Relaxed structures from a DFT study of gaseous Se(vinyl)2; name: divinylselenium

They can include metastable forms and fragments. An ion may have rearranged or come apart. Learned potentials proposed many of the starting structures.

The neutral form of Se(vinyl)2 (4 C, 6 H and 1 Se atoms, singlet), relaxed in ωB97X-D3(BJ):
11
pbc="F F F"
Se -0.987 -0.599 -1.118
C 1.679 -1.443 -0.632
C 0.86 -0.408 -0.745
H 2.748 -1.295 -0.519
H 1.315 -2.465 -0.657
H 1.218 0.616 -0.708
C -1.009 1.178 1.156
C -1.66 0.664 0.122
H -1.488 1.912 1.794
H 0.005 0.886 1.407
H -2.682 0.955 -0.1

The cation of Se(vinyl)2 (4 C, 6 H and 1 Se atoms, charge +1, doublet), relaxed in ωB97X-D3(BJ):
11
pbc="F F F"
Se 0.084 -0.27 -0.865
C -1.781 -2.002 0.199
C -0.992 -0.953 0.475
H -2.422 -2.421 0.967
H -1.81 -2.467 -0.782
H -0.95 -0.473 1.446
C 1.828 1.856 -0.657
C 0.94 1.111 0.018
H 2.345 2.671 -0.161
H 2.064 1.68 -1.702
H 0.693 1.269 1.061

The anion of Se(vinyl)2 (4 C, 6 H and 1 Se atoms, charge -1, doublet), relaxed in ωB97X-D3(BJ):
11
pbc="F F F"
Se -0.69 -1.288 -0.088
C 1.917 -1.573 -1.326
C 1.001 -0.792 -0.746
H 2.866 -1.161 -1.662
H 1.75 -2.635 -1.478
H 1.213 0.268 -0.612
C -1.673 1.412 1.628
C -1.136 1.07 0.455
H -2.38 2.242 1.748
H -1.443 0.856 2.538
H -1.425 1.602 -0.457
